Relaxed crystal structures

BaIn2Te4 (I422), relaxed in r2SCAN:
{"group": "I422", "cell": {"a": 8.683, "c": 7.168}, "sites": [["Ba", "2a", 0, 0, 0], ["In", "4c", 0, 0.5, 0], ["Te", "8j", 0.1774, 0.6774, 0.25]]}

CsInTe2 (C2/c), relaxed in r2SCAN:
{"group": "C2/c", "cell": {"a": 8.823, "b": 13.051, "c": 7.119, "beta": 117.32}, "sites": [["Cs", "4e", 0, 0.3682, 0.25], ["In", "4e", 0, 0.9941, 0.25], ["Te", "8f", 0.1981, 0.1175, 0.1219]]}

In2Te3 (Imm2), relaxed in r2SCAN:
{"group": "Imm2", "cell": {"a": 4.417, "b": 13.321, "c": 6.347}, "sites": [["In", "4d", 0, 0.3399, 0], ["Te", "4d", 0, 0.1528, 0.2138], ["Te", "2b", 0, 0.5, 0.2706]]}

In2SiTe5 (Imm2), relaxed in r2SCAN:
{"group": "Imm2", "cell": {"a": 4.184, "b": 21.154, "c": 6.415}, "sites": [["Si", "2a", 0, 0, 0], ["In", "4d", 0, 0.1926, 0.9887], ["Te", "2b", 0, 0.5, 0.2535], ["Te", "4d", 0, 0.0901, 0.2535], ["Te", "4d", 0, 0.3118, 0.1896]]}

In3AlTe6 (Cm), relaxed in r2SCAN:
{"group": "Cm", "cell": {"a": 19.413, "b": 4.34, "c": 10.534, "beta": 111.64}, "sites": [["Al", "2a", 0.5874, 0, 0.7259], ["In", "2a", 0.0172, 0, 0.0216], ["In", "2a", 0.7213, 0, 0.127], ["In", "2a", 0.4436, 0, 0.3151], ["Te", "2a", 0.4257, 0, 0.0328], ["Te", "2a", 0.0074, 0, 0.749], ["Te", "2a", 0.1585, 0, 0.2262], ["Te", "2a", 0.7264, 0, 0.8741], ["Te", "2a", 0.5888, 0, 0.4822], ["Te", "2a", 0.859, 0, 0.3547]]}

InGa3Te6 (Cm), relaxed in r2SCAN:
{"group": "Cm", "cell": {"a": 19.104, "b": 4.223, "c": 10.361, "beta": 113.45}, "sites": [["Ga", "2a", 0.5874, 0, 0.7259], ["In", "2a", 0.0265, 0, 0.0309], ["Ga", "2a", 0.7313, 0, 0.134], ["Ga", "2a", 0.4483, 0, 0.3093], ["Te", "2a", 0.4311, 0, 0.0412], ["Te", "2a", 0.0037, 0, 0.7469], ["Te", "2a", 0.1767, 0, 0.231], ["Te", "2a", 0.7301, 0, 0.8889], ["Te", "2a", 0.5881, 0, 0.4766], ["Te", "2a", 0.8701, 0, 0.3438]]}

InAl3Te6 (Cm), relaxed in r2SCAN:
{"group": "Cm", "cell": {"a": 19.195, "b": 4.23, "c": 10.405, "beta": 113.59}, "sites": [["Al", "2a", 0.5874, 0, 0.7259], ["In", "2a", 0.0273, 0, 0.0308], ["Al", "2a", 0.7313, 0, 0.1337], ["Al", "2a", 0.4491, 0, 0.3082], ["Te", "2a", 0.4328, 0, 0.0415], ["Te", "2a", 0.0047, 0, 0.7476], ["Te", "2a", 0.1775, 0, 0.2299], ["Te", "2a", 0.7294, 0, 0.8896], ["Te", "2a", 0.5875, 0, 0.4776], ["Te", "2a", 0.8709, 0, 0.3394]]}

In3AlTe6 (Pm), relaxed in r2SCAN:
{"group": "Pm", "cell": {"a": 10.539, "b": 4.325, "c": 10.676, "beta": 117.91}, "sites": [["Al", "1a", 0.7329, 0, 0.5754], ["In", "1a", -0.022, 0, 0.0076], ["In", "1b", 0.8914, 0.5, 0.3343], ["In", "1b", 0.3018, 0.5, 0.3848], ["Te", "1a", 0.277, 0, 0.2021], ["Te", "1b", 0.8227, 0.5, 0.0423], ["Te", "1b", 0.1653, 0.5, 0.5475], ["Te", "1a", 0.9971, 0, 0.7604], ["Te", "1a", 0.7055, 0, 0.3159], ["Te", "1b", 0.5954, 0.5, 0.6044]]}

InAlTe3 (Cm), relaxed in r2SCAN:
{"group": "Cm", "cell": {"a": 18.732, "b": 4.288, "c": 10.704, "beta": 112.09}, "sites": [["In", "2a", 0.585, 0, 0.726], ["Al", "2a", 0.0161, 0, 0.0086], ["Al", "2a", 0.7221, 0, 0.1222], ["In", "2a", 0.4454, 0, 0.3037], ["Te", "2a", 0.4353, 0, 0.0295], ["Te", "2a", -0.0107, 0, 0.7505], ["Te", "2a", 0.1561, 0, 0.1933], ["Te", "2a", 0.7367, 0, 0.8976], ["Te", "2a", 0.5945, 0, 0.4758], ["Te", "2a", 0.8542, 0, 0.337]]}

InAlTe3 (Cm), relaxed in r2SCAN:
{"group": "Cm", "cell": {"a": 19.35, "b": 4.28, "c": 10.403, "beta": 111.95}, "sites": [["Al", "2a", 0.5874, 0, 0.7259], ["In", "2a", 0.0248, 0, 0.036], ["In", "2a", 0.7285, 0, 0.1286], ["Al", "2a", 0.4474, 0, 0.3142], ["Te", "2a", 0.4318, 0, 0.0482], ["Te", "2a", 0.008, 0, 0.756], ["Te", "2a", 0.1687, 0, 0.2376], ["Te", "2a", 0.7281, 0, 0.8689], ["Te", "2a", 0.5835, 0, 0.475], ["Te", "2a", 0.8721, 0, 0.3498]]}

InAl3Te6 (Cm), relaxed in r2SCAN:
{"group": "Cm", "cell": {"a": 18.794, "b": 4.231, "c": 10.349, "beta": 110.66}, "sites": [["Al", "2a", 0.5874, 0, 0.7259], ["Al", "2a", 0.0233, 0, 0.0271], ["In", "2a", 0.7263, 0, 0.1163], ["Al", "2a", 0.4483, 0, 0.3116], ["Te", "2a", 0.4403, 0, 0.0472], ["Te", "2a", 0.0063, 0, 0.7639], ["Te", "2a", 0.1587, 0, 0.2178], ["Te", "2a", 0.7312, 0, 0.8595], ["Te", "2a", 0.5852, 0, 0.4757], ["Te", "2a", 0.8685, 0, 0.3433]]}

InAlTe3 (Cm), relaxed in r2SCAN:
{"group": "Cm", "cell": {"a": 18.875, "b": 4.285, "c": 10.474, "beta": 110.37}, "sites": [["Al", "2a", 0.5874, 0, 0.7259], ["Al", "2a", 0.0165, 0, 0.0138], ["In", "2a", 0.7194, 0, 0.1159], ["In", "2a", 0.4452, 0, 0.312], ["Te", "2a", 0.4343, 0, 0.0309], ["Te", "2a", 0.0055, 0, 0.7567], ["Te", "2a", 0.1489, 0, 0.2075], ["Te", "2a", 0.7294, 0, 0.8655], ["Te", "2a", 0.5911, 0, 0.4829], ["Te", "2a", 0.8555, 0, 0.348]]}
